Relaxed structures from a DFT study of F on O's site in a stack of orthorhombic Hf0.5Zr0.5O2 between TiN(111) electrodes

They can include metastable forms and reference structures, such as a clean host or a free molecule. Learned potentials proposed many of the starting structures, and made any amorphous part.

A periodic cell (FHf36N60O143Ti80Zr36, net moment 0.9 μB), relaxed in r2SCAN:
356
Lattice="15.1531 0 0 0 10.5307 0 -2.4378 1.1262 24.9902" pbc="T T T"
Ti 11.766 0.084 0.002
Ti 8.739 0.152 -0.002
Ti 1.087 2.748 0.048
Ti 4.069 2.848 0.018
Ti 10.148 2.766 0.013
Ti 1.087 8.024 0.045
Ti 4.086 8.113 0.009
Ti 10.223 8.093 -0.001
Ti 2.65 0.171 0.084
Ti 2.641 5.431 0.072
N 7.165 1.087 1.043
N 10.207 6.299 0.996
N 10.24 1.023 1.084
N 4.135 1.08 1.124
N 13.245 1.054 1.099
N 2.587 3.673 1.142
N 5.631 3.724 1.069
N 8.68 3.701 1.053
N 11.715 3.666 1.062
N 14.73 3.666 1.105
N 1.102 6.288 1.145
N 4.126 6.342 1.12
N 7.159 6.348 1.055
N 13.231 6.298 1.074
N 2.592 8.939 1.148
N 8.678 8.943 1.066
N 11.732 8.92 1.096
N 14.743 8.937 1.13
N 5.638 8.985 1.093
N 1.101 1.02 1.15
Ti 7.168 4.56 2.244
Ti 10.202 4.582 2.234
Ti 8.677 7.19 2.224
Ti 2.606 1.944 2.338
Ti 8.674 1.932 2.262
Ti 11.727 1.931 2.273
Ti 14.734 1.917 2.329
Ti 5.638 1.955 2.263
Ti 13.231 4.538 2.279
Ti 1.104 4.554 2.331
Ti 4.127 4.572 2.324
Ti 2.605 7.205 2.34
Ti 5.642 7.226 2.256
Ti 11.725 7.195 2.261
Ti 14.733 7.175 2.328
Ti 1.09 9.827 2.335
Ti 4.142 9.836 2.324
Ti 7.167 9.832 2.257
Ti 10.202 9.837 2.301
Ti 13.233 9.802 2.3
N 5.646 0.199 3.509
N 8.693 0.182 3.497
N 11.721 0.171 3.534
N 7.168 2.817 3.487
N 10.206 2.806 3.502
N 13.224 2.802 3.545
N 8.692 5.447 3.474
N 11.712 5.433 3.504
N 5.644 5.459 3.503
N 7.176 8.081 3.491
N 10.207 8.065 3.501
N 13.218 8.064 3.549
N 2.604 0.168 3.573
N 14.732 0.173 3.574
N 1.089 2.802 3.58
N 4.12 2.809 3.552
N 2.605 5.433 3.574
N 14.732 5.432 3.561
N 1.088 8.067 3.579
N 4.123 8.07 3.552
Ti 7.179 1.028 4.699
Ti 5.638 3.676 4.744
Ti 8.699 3.695 4.695
Ti 7.164 6.312 4.689
Ti 10.202 6.339 4.731
Ti 5.655 8.952 4.748
Ti 8.692 8.953 4.715
Ti 1.104 1.043 4.846
Ti 4.117 1.049 4.788
Ti 13.196 1.03 4.811
Ti 10.204 1.065 4.754
Ti -0.429 3.688 4.789
Ti 2.618 3.695 4.827
Ti 11.705 3.684 4.775
Ti 1.111 6.308 4.837
Ti 4.119 6.306 4.796
Ti 13.194 6.294 4.784
Ti 11.7 8.948 4.796
Ti -0.425 8.955 4.799
Ti 2.616 8.953 4.827
N 7.178 4.579 5.849
N 5.684 1.94 5.923
N 8.688 1.921 5.911
N 10.194 4.539 5.921
N 5.662 7.206 5.923
N 8.691 7.19 5.913
N 10.189 9.813 5.94
N 7.171 9.867 5.893
N -0.446 1.925 6.016
N 2.628 1.893 6.019
N 11.713 1.952 5.972
N 4.15 4.54 5.988
N 1.096 4.565 6.009
N 13.173 4.589 5.997
N -0.447 7.19 5.995
N 2.619 7.163 6.003
N 11.702 7.221 5.962
N 1.082 9.825 6.009
N 4.15 9.815 5.959
N 13.161 9.86 6.019
Ti 7.211 2.871 6.978
Ti 5.726 5.427 6.994
Ti 8.666 5.397 7.013
Ti 7.186 8.118 6.974
Ti 5.638 10.738 7.017
Ti 8.678 10.682 7.031
Ti 1.084 2.819 7.148
Ti 4.203 2.787 7.139
Ti 10.203 2.766 7.101
Ti 13.237 2.878 7.119
Ti -0.466 5.423 7.108
Ti 11.618 5.502 7.059
Ti 10.204 8.043 7.12
Ti 4.189 8.091 7.111
Ti 13.229 8.127 7.093
Ti -0.484 10.687 7.127
Ti 11.605 10.777 7.124
Ti 2.65 5.373 7.187
Ti 1.071 8.08 7.151
Ti 2.66 10.609 7.19
O 7.167 6.362 8.134
O 5.816 9.014 8.124
O 5.84 3.68 8.176
O 8.684 3.65 8.334
O 1.183 1.109 8.363
O -0.549 3.563 8.425
O 9.965 6.262 8.426
O 1.128 6.399 8.376
O 8.691 8.831 8.449
O 4.234 0.939 8.473
O 9.872 1.024 8.496
O -0.614 8.77 8.464
Zr 2.676 2.257 9.545
Zr 10.45 4.48 9.559
Zr 0.731 4.733 9.597
Zr 2.611 7.55 9.57
Zr 10.43 9.809 9.633
Zr 0.68 9.994 9.597
Zr 8.062 1.819 9.662
Zr 4.911 4.446 9.813
Zr 8.106 7.136 9.752
Zr 4.841 9.662 9.783
Zr 13.025 1.769 9.911
Zr 13.102 7.114 9.856
O 6.629 0.572 10.546
O 6.636 5.851 10.633
O 6.627 3.15 10.694
O 11.7 5.873 10.737
O 6.614 8.437 10.686
O 11.714 8.513 10.743
O 9.211 3.128 10.809
O 11.712 3.277 10.79
O 11.625 0.641 10.875
O 1.747 0.732 11.008
O 1.402 3.291 10.976
O -0.814 5.622 11.031
O 9.168 5.793 11.04
O 1.769 5.993 11.043
O 1.329 8.567 11.02
O 4.009 2.933 11.136
O -0.861 10.856 11.076
O 9.123 0.566 11.161
O 3.961 8.182 11.236
O 9.185 8.393 11.161
O -1.086 2.867 11.403
O 14.01 8.12 11.498
O 4.393 5.436 11.632
O 4.35 10.742 11.556
Hf 7.74 4.462 11.847
Hf 7.731 9.75 11.925
Hf 5.535 1.796 11.989
Hf 5.523 7.082 12.002
Hf 12.915 4.465 12.069
Hf 10.592 7.081 12.079
Hf 12.856 9.738 12.096
Hf 0.471 1.818 12.203
Hf 10.407 2.028 12.187
Hf 2.717 4.459 12.183
Hf 0.462 7.077 12.226
Hf 2.704 9.721 12.164
O 6.869 0.655 13.163
O 6.485 3.361 13.249
O 9.127 3.699 13.186
O 6.937 5.924 13.215
O 11.986 5.977 13.224
O 6.461 8.564 13.24
O 11.854 0.649 13.347
O 11.475 8.546 13.309
O 11.612 3.277 13.354
O 1.449 3.176 13.469
O 1.794 5.818 13.504
O 1.433 8.451 13.49
O 1.769 11.081 13.488
O 9.521 6.512 13.83
O 8.846 9.245 13.755
O -0.616 1.271 13.903
O 4.544 1.42 13.888
O -1.208 3.972 13.871
O 3.793 3.964 13.94
O 4.565 6.68 13.931
O -1.288 9.249 13.912
O 3.794 9.24 13.929
O 9.542 1.351 13.989
O -0.576 6.558 13.954
Zr 5.487 4.883 14.545
Zr 7.842 7.514 14.539
Zr 5.503 10.154 14.535
Zr 12.897 2.194 14.631
Zr 7.874 2.438 14.571
Zr 12.863 7.433 14.603
Zr 10.509 10.092 14.618
Zr 2.853 2.17 14.728
Zr 10.292 4.707 14.688
Zr 2.849 7.452 14.725
Zr 0.416 4.805 14.769
Zr 0.404 10.055 14.752
O 6.923 0.84 15.807
O 6.881 6.115 15.838
O 6.499 8.746 15.824
O 11.97 0.762 15.927
O 6.465 3.443 15.87
O 11.421 3.354 15.939
O 11.884 6.035 15.867
O 11.541 8.687 15.886
O 1.789 0.855 16.006
O 1.444 3.473 16.034
O 1.796 6.123 16.02
O 1.448 8.744 16.034
O 8.896 8.051 16.336
O -1.239 2.789 16.422
O 4.477 5.425 16.372
O -1.213 8.031 16.43
O 4.479 10.696 16.352
O 3.838 2.794 16.463
O -0.601 5.414 16.52
O 3.839 8.077 16.454
O -0.573 10.685 16.517
O 9.573 10.67 16.464
O 9.586 5.377 16.586
F 8.757 2.577 16.745
Hf 5.546 1.876 17.079
Hf 7.828 4.555 17.092
Hf 5.522 7.17 17.086
Hf 10.564 7.15 17.142
Hf 7.847 9.792 17.1
Hf 10.677 1.774 17.239
Hf 2.836 4.531 17.216
Hf 12.853 4.499 17.159
Hf 12.913 9.724 17.165
Hf 2.832 9.806 17.21
Hf 0.44 1.892 17.262
Hf 0.446 7.149 17.27
O 6.514 3.259 18.396
O 6.87 5.913 18.393
O 6.51 8.531 18.394
O 11.545 8.514 18.449
O 6.879 11.166 18.412
O 11.552 3.248 18.478
O 1.784 5.815 18.525
O 11.908 5.889 18.453
O 1.784 11.093 18.512
O 11.909 11.133 18.48
O 1.467 3.188 18.587
O 1.476 8.458 18.584
O 4.486 1.351 18.792
O 4.479 6.625 18.781
O -1.235 3.984 18.92
O 3.85 3.965 18.934
O 9.538 6.668 18.928
O -1.224 9.239 18.933
O 3.854 9.236 18.927
O 8.848 9.273 18.893
O -0.581 1.352 19.023
O 9.558 1.375 18.977
O 8.842 4.011 18.954
O -0.573 6.616 19.033
Zr 5.498 4.869 19.638
Zr 7.865 2.248 19.714
Zr 10.496 4.887 19.698
Zr 7.864 7.488 19.685
Zr 12.897 7.496 19.732
Zr 10.477 10.114 19.745
Zr 5.484 10.152 19.659
Zr 2.912 2.162 19.76
Zr 12.919 2.247 19.766
Zr 0.41 4.81 19.787
Zr 2.918 7.427 19.768
Zr 0.425 10.077 19.782
O 6.449 3.537 20.99
O 6.443 8.776 21.048
O 1.749 11.475 21.036
O 11.438 3.539 21.076
O 4.245 5.745 21.108
O 6.804 6.14 21.07
O 1.749 6.208 21.053
O 11.911 6.166 21.081
O 11.477 8.8 21.073
O 4.232 11.007 21.126
O 6.777 11.42 21.077
O 11.937 11.431 21.117
O 1.431 3.585 21.241
O 1.424 8.85 21.24
O 8.945 8.198 21.332
O -1.23 2.973 21.434
O 3.883 3.061 21.444
O 9.436 5.602 21.403
O -1.223 8.229 21.422
O 3.874 8.314 21.445
O 9.458 10.871 21.416
O 8.86 2.904 21.482
O -0.685 5.52 21.496
O -0.66 10.793 21.493
Hf 7.903 9.791 22.124
Hf 0.339 1.934 22.183
Hf 5.369 1.978 22.191
Hf 7.897 4.604 22.159
Hf 2.878 4.734 22.228
Hf 0.318 7.181 22.191
Hf 5.379 7.207 22.193
Hf 2.865 9.961 22.22
Hf 10.506 2 22.27
Hf 12.819 4.635 22.282
Hf 10.489 7.251 22.274
Hf 12.864 9.872 22.255
O 12.21 3.037 23.637
O 4.586 5.685 23.608
O 11.081 5.654 23.604
O 12.233 8.314 23.636
O 1.623 11.037 23.645
O 4.725 11.075 23.643
O 6.335 3.048 23.66
O 1.627 5.751 23.659
O 10.959 10.96 23.658
O 7.756 10.998 23.766
O 0.192 3.047 23.857
O 0.203 8.327 23.855
Ti 10.781 3.933 24.92
Ti 4.722 4.015 24.919
Ti 9.313 6.51 24.916
Ti 6.187 6.584 24.911
Ti 10.837 9.209 24.937
Ti 4.672 9.285 24.92
Ti 3.195 1.301 24.978
Ti 12.317 1.298 24.976
Ti 3.21 6.597 24.958
Ti 12.334 6.572 24.962

A periodic cell (FHf36N60O143Ti80Zr36), relaxed in HSE06:
356
Lattice="15.1531 0 0 0 10.5307 0 -2.4378 1.1262 24.9902" pbc="T T T"
Ti 11.818 0.097 0.03
Ti 5.661 0.217 0.005
Ti 8.775 0.154 0.017
Ti 5.675 5.523 -0.002
Ti 1.099 8.061 0.049
Ti 4.1 8.109 0.04
Ti 10.252 8.128 0.035
Ti 2.7 0.225 0.115
Ti 1.091 2.774 0.065
Ti 10.157 2.784 0.052
Ti 4.077 2.868 0.054
Ti 2.701 5.46 0.089
N 10.237 6.332 1.009
N 10.277 1.048 1.097
N 4.176 1.132 1.138
N 7.199 1.126 1.054
N 13.271 1.097 1.108
N 2.6 3.711 1.143
N 8.718 3.734 1.08
N 11.726 3.679 1.093
N 14.751 3.712 1.11
N 5.655 3.76 1.085
N 1.134 6.312 1.144
N 13.253 6.341 1.091
N 4.156 6.393 1.144
N 7.189 6.38 1.084
N 11.748 8.942 1.119
N 2.618 8.989 1.143
N 5.657 9.015 1.107
N 8.713 8.968 1.088
N 14.776 8.976 1.133
N 1.133 1.045 1.159
Ti 7.217 4.559 2.25
Ti 10.231 4.633 2.241
Ti 8.706 7.233 2.225
Ti 14.764 1.933 2.324
Ti 2.63 1.989 2.321
Ti 5.636 1.971 2.281
Ti 8.697 1.988 2.257
Ti 11.763 1.988 2.293
Ti 1.138 4.587 2.336
Ti 4.14 4.645 2.301
Ti 13.254 4.557 2.279
Ti 5.667 7.241 2.261
Ti 11.761 7.245 2.28
Ti 14.751 7.184 2.329
Ti 2.623 7.261 2.315
Ti 7.216 9.848 2.254
Ti 13.251 9.815 2.286
Ti 1.106 9.877 2.332
Ti 4.184 9.902 2.298
Ti 10.219 9.889 2.301
N 5.677 0.241 3.506
N 8.72 0.215 3.499
N 11.753 0.205 3.53
N 4.146 2.847 3.548
N 10.23 2.842 3.508
N 13.252 2.842 3.547
N 7.191 2.852 3.489
N 5.671 5.497 3.502
N 8.719 5.476 3.482
N 11.744 5.471 3.512
N 4.149 8.107 3.542
N 7.203 8.117 3.494
N 10.232 8.098 3.507
N 2.634 0.21 3.562
N 14.759 0.215 3.567
N 1.112 2.844 3.564
N 2.632 5.476 3.563
N 14.759 5.476 3.555
N 1.112 8.11 3.561
N 13.246 8.101 3.553
Ti 7.218 1.065 4.683
Ti 8.713 3.716 4.71
Ti 7.193 6.341 4.699
Ti 8.712 8.97 4.711
Ti 1.136 1.108 4.838
Ti 4.137 1.069 4.8
Ti 10.212 1.084 4.775
Ti 13.227 1.054 4.811
Ti -0.415 3.741 4.769
Ti 2.663 3.722 4.808
Ti 5.663 3.725 4.757
Ti 11.735 3.736 4.773
Ti 4.134 6.33 4.788
Ti 13.228 6.322 4.802
Ti 1.151 6.369 4.824
Ti 10.208 6.36 4.769
Ti -0.408 9.001 4.779
Ti 2.671 8.994 4.798
Ti 5.682 9.009 4.759
Ti 11.738 9.004 4.788
N 5.721 1.979 5.919
N 8.696 1.966 5.908
N 11.736 1.995 5.949
N 7.206 4.615 5.852
N 10.232 4.582 5.922
N 5.689 7.246 5.909
N 8.693 7.222 5.908
N 4.179 9.842 5.932
N 10.219 9.845 5.92
N 7.202 9.91 5.89
N 2.664 1.934 5.989
N -0.419 1.977 5.98
N 1.123 4.604 5.976
N 4.18 4.584 5.966
N 13.198 4.625 5.981
N -0.423 7.243 5.968
N 2.658 7.209 5.975
N 11.724 7.255 5.954
N 1.114 9.871 5.986
N 13.19 9.892 5.984
Ti 10.232 2.85 7.038
Ti 7.236 2.913 6.993
Ti 5.745 5.461 6.978
Ti 8.684 5.457 6.997
Ti 7.221 8.147 6.97
Ti 10.219 8.116 7.043
Ti 5.653 10.768 6.996
Ti 8.704 10.759 6.983
Ti 1.119 2.846 7.112
Ti 4.218 2.843 7.125
Ti 13.294 2.922 7.091
Ti 2.671 5.419 7.118
Ti -0.448 5.473 7.104
Ti 11.686 5.54 7.093
Ti 1.101 8.11 7.105
Ti 4.211 8.141 7.07
Ti 13.276 8.184 7.082
Ti -0.487 10.735 7.12
Ti 2.722 10.672 7.128
Ti 11.669 10.817 7.108
O 7.164 6.394 8.14
O 5.831 9.056 8.101
O 5.857 3.731 8.156
O 1.265 1.141 8.299
O 1.233 6.441 8.312
O -0.499 3.594 8.359
O 8.761 3.584 8.447
O -0.519 8.854 8.355
O 4.222 0.931 8.46
O 9.819 0.998 8.513
O 9.9 6.26 8.486
O 8.777 8.773 8.502
Zr 2.666 2.321 9.53
Zr 10.537 4.458 9.493
Zr 0.747 4.769 9.533
Zr 10.533 9.74 9.508
Zr 0.712 10.035 9.537
Zr 2.605 7.608 9.556
Zr 8.111 1.807 9.735
Zr 13.079 1.582 9.816
Zr 4.901 4.385 9.818
Zr 13.07 6.866 9.816
Zr 8.144 7.053 9.771
Zr 4.828 9.624 9.763
O 6.688 0.584 10.619
O 11.661 3.101 10.703
O 6.607 3.163 10.7
O 6.691 5.832 10.719
O 6.581 8.427 10.69
O 11.642 8.368 10.698
O 11.699 5.738 10.845
O 11.697 11.003 10.86
O 1.76 0.744 10.979
O 1.325 3.286 10.96
O 1.746 6.011 11.004
O 1.274 8.567 10.997
O -0.827 5.464 11.054
O 9.193 5.675 11.06
O -0.828 10.719 11.084
O 9.183 10.943 11.07
O 3.982 2.882 11.166
O 9.104 2.998 11.219
O 3.943 8.138 11.238
O 9.081 8.243 11.282
O 13.976 2.702 11.415
O 13.943 7.958 11.437
O 4.378 10.681 11.55
O 4.385 5.418 11.592
Hf 7.728 9.692 11.925
Hf 5.509 1.775 11.967
Hf 12.884 4.321 12.025
Hf 7.739 4.442 11.957
Hf 5.508 7.057 12.009
Hf 12.874 9.592 12.049
Hf 10.549 1.771 12.068
Hf 2.694 4.443 12.118
Hf 10.567 7.033 12.078
Hf 2.69 9.695 12.108
Hf 0.462 1.78 12.182
Hf 0.443 7.049 12.197
O 6.866 0.631 13.238
O 6.444 3.249 13.243
O 11.515 3.19 13.312
O 11.88 5.808 13.333
O 6.865 5.881 13.299
O 11.512 8.449 13.315
O 6.46 8.529 13.267
O 11.857 11.074 13.35
O 1.435 3.144 13.452
O 1.745 5.774 13.477
O 1.426 8.408 13.468
O 1.748 11.044 13.466
O 9.489 1.312 13.833
O 8.835 3.919 13.821
O 9.502 6.552 13.823
O 8.835 9.228 13.795
O -0.63 1.229 13.915
O 4.515 1.364 13.895
O -1.252 3.899 13.86
O 3.783 3.931 13.905
O -0.629 6.491 13.925
O 4.508 6.633 13.931
O -1.254 9.167 13.87
O 3.771 9.198 13.916
Zr 7.759 2.173 14.47
Zr 12.891 2.151 14.627
Zr 5.434 4.848 14.581
Zr 10.499 4.79 14.604
Zr 12.884 7.414 14.635
Zr 7.827 7.484 14.569
Zr 5.422 10.095 14.563
Zr 10.481 10.054 14.623
Zr 2.832 2.154 14.696
Zr 0.387 4.764 14.733
Zr 2.812 7.418 14.704
Zr 0.396 10.033 14.727
O 6.575 3.478 15.839
O 6.876 0.848 15.852
O 11.919 0.771 15.924
O 11.472 3.395 15.913
O 6.847 6.123 15.897
O 11.86 6.051 15.907
O 6.478 8.749 15.856
O 11.513 8.69 15.89
O 1.777 0.83 15.99
O 1.425 3.445 16.014
O 1.768 6.088 15.998
O 1.416 8.714 16.02
O 8.874 8.053 16.348
F 8.89 2.738 16.404
O -1.25 2.758 16.412
O 3.849 2.8 16.412
O 9.473 5.346 16.39
O 4.453 5.404 16.381
O -1.243 8.012 16.417
O 3.809 8.06 16.43
O 4.451 10.674 16.363
O 9.502 10.701 16.4
O -0.628 5.392 16.478
O -0.605 10.654 16.483
Hf 5.501 1.872 17.11
Hf 5.468 7.166 17.122
Hf 7.826 9.767 17.141
Hf 10.638 1.787 17.222
Hf 0.422 1.858 17.25
Hf 2.792 4.51 17.209
Hf 12.862 4.471 17.189
Hf 7.764 4.593 17.195
Hf 10.508 7.116 17.152
Hf 12.884 9.713 17.177
Hf 2.793 9.781 17.208
Hf 0.424 7.119 17.262
O 6.519 3.213 18.398
O 6.504 8.48 18.434
O 11.549 3.199 18.484
O 1.727 5.79 18.516
O 11.823 5.833 18.468
O 6.784 5.86 18.473
O 11.523 8.459 18.452
O 1.734 11.062 18.509
O 6.812 11.117 18.451
O 11.836 11.096 18.472
O 1.453 3.161 18.578
O 1.452 8.433 18.583
O 4.427 1.339 18.79
O 4.405 6.609 18.797
O 9.459 1.351 18.888
O 3.832 3.944 18.907
O -1.24 3.954 18.925
O 8.856 3.959 18.895
O 9.426 6.59 18.867
O -1.25 9.214 18.928
O 3.84 9.224 18.915
O 8.851 9.235 18.893
O -0.636 1.319 18.99
O -0.641 6.583 18.994
Zr 5.398 4.865 19.718
Zr 10.459 4.866 19.737
Zr 7.831 7.478 19.741
Zr 12.873 7.483 19.748
Zr 5.423 10.151 19.71
Zr 2.876 2.158 19.782
Zr 7.832 2.22 19.754
Zr 12.909 2.227 19.782
Zr 0.382 4.808 19.8
Zr 2.876 7.439 19.795
Zr 0.382 10.072 19.79
Zr 10.443 10.116 19.756
O 1.689 0.952 21.031
O 6.442 3.557 20.987
O 11.423 3.551 21.086
O 4.185 5.785 21.144
O 1.69 6.218 21.05
O 6.749 6.161 21.123
O 11.864 6.175 21.084
O 6.432 8.802 21.069
O 11.446 8.815 21.072
O 4.176 11.055 21.143
O 6.729 11.445 21.113
O 11.89 11.443 21.101
O 1.412 3.589 21.239
O 1.404 8.858 21.232
O 8.925 8.225 21.333
O -1.255 2.972 21.436
O 3.882 3.113 21.392
O 9.386 5.632 21.391
O -1.257 8.231 21.419
O 3.866 8.357 21.415
O 9.413 10.915 21.382
O 8.857 2.944 21.452
O -0.725 5.526 21.472
O -0.711 10.796 21.468
Hf 0.291 1.918 22.222
Hf 7.864 4.611 22.194
Hf 2.831 4.728 22.247
Hf 0.266 7.181 22.221
Hf 7.883 9.812 22.16
Hf 2.823 9.972 22.231
Hf 5.326 2.029 22.253
Hf 10.483 2.02 22.289
Hf 12.799 4.648 22.306
Hf 5.34 7.253 22.25
Hf 10.462 7.271 22.302
Hf 12.821 9.89 22.282
O 12.211 3.062 23.647
O 4.644 5.737 23.643
O 11.055 5.683 23.628
O 12.225 8.319 23.636
O 10.986 10.977 23.647
O 6.404 3.096 23.651
O 1.663 5.783 23.679
O 1.655 11.085 23.655
O 4.782 11.091 23.659
O 7.785 11.033 23.791
O 0.229 3.095 23.861
O 0.243 8.379 23.857
Ti 10.782 4.01 24.936
Ti 4.76 4.068 24.93
Ti 4.693 9.353 24.94
Ti 12.35 1.38 24.978
Ti 9.359 6.517 24.977
Ti 6.201 6.606 24.969
Ti 12.36 6.656 24.969
Ti 10.857 9.271 24.958
